Relaxed point defects in Pb2PdBr6 (P21/c)

Each is one defect in a periodic cell, named by the atoms that it adds and removes. Nearby atoms may have rearranged, and its site needn't be the most stable one. Unless it was free, the lattice is the bulk crystal's, which may come from another functional.

Se in place of one Br atom (Br35Pb12Pd6Se, charge -1), relaxed in r2SCAN+rVV10:
54
Lattice="-0.0747 -6.6119 8.337 -9.4926 -6.6119 -0.0022 9.5673 -6.6119 -8.3348" pbc="T T T"
Pb 2.561 -10.208 -7.269
Br 5.336 -8.934 -6.855
Br 4.252 -12.275 -5.657
Se 0.461 -11.917 -5.563
Pb 7.228 -6.8 -5.261
Br 2.377 -9.235 -4.351
Pd 0.004 -9.95 -4.202
Br -2.33 -10.679 -3.934
Br 7.215 -10.715 -3.914
Pb 2.285 -12.801 -3.508
Pb 2.724 -6.338 -3.164
Br -0.469 -14.512 -2.853
Br -0.488 -7.851 -2.854
Br 5.377 -7.57 -2.756
Br -4.162 -7.571 -2.709
Br -5.259 -10.884 -1.482
Br 4.222 -10.921 -1.44
Br 0.525 -17.81 -1.318
Br 0.473 -11.175 -1.304
Br 0.555 -4.596 -1.301
Pb -2.546 -9.601 -0.973
Pb 6.734 -9.566 -0.999
Br 2.299 -13.957 -0.228
Br -7.129 -7.381 -0.22
Br 2.357 -7.397 -0.221
Pd -0.022 -13.207 0.019
Pd -9.457 -6.61 0.007
Pd 0.032 -6.611 0.02
Br 7.16 -12.526 0.128
Br -2.361 -12.452 0.261
Br -2.298 -5.838 0.257
Pb -6.838 -10.267 0.953
Pb 2.694 -10.334 1.008
Br -0.506 -15.23 1.34
Br -0.495 -8.639 1.321
Br -0.481 -2.047 1.282
Br -4.187 -8.968 1.445
Br 5.28 -8.937 1.498
Br 4.205 -12.264 2.727
Br -5.307 -12.24 2.756
Br 0.481 -11.963 2.883
Br 0.495 -5.33 2.863
Pb -2.687 -6.948 3.243
Pb -2.58 -13.511 3.253
Br 2.317 -9.167 3.939
Br -7.209 -9.112 3.903
Pd -9.52 -9.926 4.168
Pd -0.013 -9.926 4.178
Br -2.347 -10.681 4.399
Pb -6.902 -12.929 5.161
Br -0.51 -7.894 5.477
Br -4.3 -7.596 5.587
Br -5.399 -10.897 6.884
Pb -2.864 -9.523 7.36

Se in place of one Br atom (Br35Pb12Pd6Se, charge +1), relaxed in r2SCAN+rVV10:
54
Lattice="-0.0747 -6.6119 8.337 -9.4926 -6.6119 -0.0022 9.5673 -6.6119 -8.3348" pbc="T T T"
Pd 0.149 -13.005 -7.994
Br 5.436 -8.957 -7.012
Se 0.988 -11.92 -5.849
Br 4.174 -12.241 -5.559
Pb 6.727 -7.16 -4.958
Br 2.42 -9.119 -4.661
Pd 0.13 -10.099 -4.551
Pd 0.03 -16.544 -4.105
Br -2.145 -10.935 -4.075
Br 7.152 -10.612 -3.971
Pb 2.518 -6.323 -3.18
Pb 2.671 -12.995 -3.031
Br -0.43 -8.096 -3.042
Br -0.453 -14.488 -2.804
Br -4.153 -7.669 -2.847
Br 5.157 -7.609 -2.55
Br -5.359 -10.87 -1.468
Br 0.415 -17.791 -1.393
Br 4.203 -10.92 -1.406
Br 0.508 -11.128 -1.318
Br 0.459 -4.575 -1.246
Pb -2.615 -9.667 -1.109
Pb 6.806 -9.549 -0.924
Br 2.269 -7.382 -0.199
Br -7.16 -7.283 -0.219
Br 2.34 -13.822 -0.116
Pd -0.027 -13.147 -0.02
Pd -0.058 -6.632 0.015
Br -2.38 -12.482 0.137
Br -2.391 -5.897 0.209
Br 7.263 -12.272 0.631
Pb 2.703 -16.731 0.766
Pb -6.827 -10.186 1.011
Pb 2.575 -10.207 0.993
Br -0.526 -15.199 1.237
Br -0.571 -8.659 1.289
Br -4.2 -8.938 1.396
Br 5.266 -8.979 1.53
Br -0.379 -1.888 1.626
Br -5.326 -12.263 2.652
Br 4.138 -12.287 2.825
Br 0.405 -11.884 2.88
Br 0.43 -5.325 2.864
Pb -2.62 -13.52 3.134
Pb -2.714 -6.929 3.176
Br 2.255 -9.156 3.975
Br -7.166 -9.26 4.101
Pd -0.083 -9.861 4.194
Br -2.415 -10.611 4.351
Pb -6.89 -12.924 5.045
Br -0.583 -7.818 5.512
Br -4.227 -7.547 5.688
Br -5.226 -10.975 6.748
Pb -2.618 -9.713 7.273

Se in place of one Br atom (Br35Pb12Pd6Se, atomic moments summing to 0.8 μB), relaxed in r2SCAN+rVV10:
54
Lattice="-0.0747 -6.6119 8.337 -9.4926 -6.6119 -0.0022 9.5673 -6.6119 -8.3348" pbc="T T T"
Pd 0.106 -13.09 -8.159
Pb 2.698 -10.227 -7.323
Br 5.33 -8.929 -6.887
Br 4.29 -12.274 -5.648
Se 0.451 -12.066 -5.567
Pb 7.098 -6.867 -5.156
Pd -0.014 -10.012 -4.378
Br 2.366 -9.287 -4.447
Pd 0.051 -16.539 -4.141
Br -2.353 -10.69 -4.04
Br 7.206 -10.68 -3.935
Pb 2.608 -12.877 -3.293
Pb 2.663 -6.348 -3.175
Br -0.461 -14.499 -2.85
Br -0.452 -7.95 -2.936
Br -4.158 -7.572 -2.715
Br 5.324 -7.566 -2.717
Br -5.287 -10.883 -1.5
Br 4.201 -10.879 -1.443
Br 0.479 -17.771 -1.314
Br 0.495 -11.167 -1.342
Br 0.528 -4.58 -1.294
Pb -2.559 -9.624 -1.021
Pb 6.774 -9.535 -0.991
Br 2.314 -13.976 -0.294
Br 2.334 -7.364 -0.205
Br -7.145 -7.288 -0.144
Pd -0.003 -13.19 -0.023
Pd 0.007 -6.603 0.002
Br -2.338 -12.444 0.233
Br 7.143 -12.443 0.244
Br -2.318 -5.824 0.242
Pb -6.809 -10.255 0.957
Pb 2.648 -10.274 1.025
Br -0.502 -15.205 1.299
Br -0.517 -8.637 1.288
Br -0.484 -2.011 1.345
Br -4.173 -8.965 1.411
Br 5.258 -8.92 1.475
Br 4.132 -12.278 2.72
Br -5.321 -12.235 2.752
Br 0.433 -11.9 2.9
Br 0.489 -5.333 2.88
Pb -2.611 -13.497 3.221
Pb -2.637 -6.92 3.18
Br -7.192 -9.141 3.946
Br 2.276 -9.143 3.966
Pd -0.053 -9.884 4.228
Br -2.383 -10.646 4.422
Pb -6.901 -12.924 5.16
Br -0.549 -7.847 5.542
Br -4.267 -7.543 5.6
Br -5.369 -10.868 6.845
Pb -2.788 -9.57 7.371
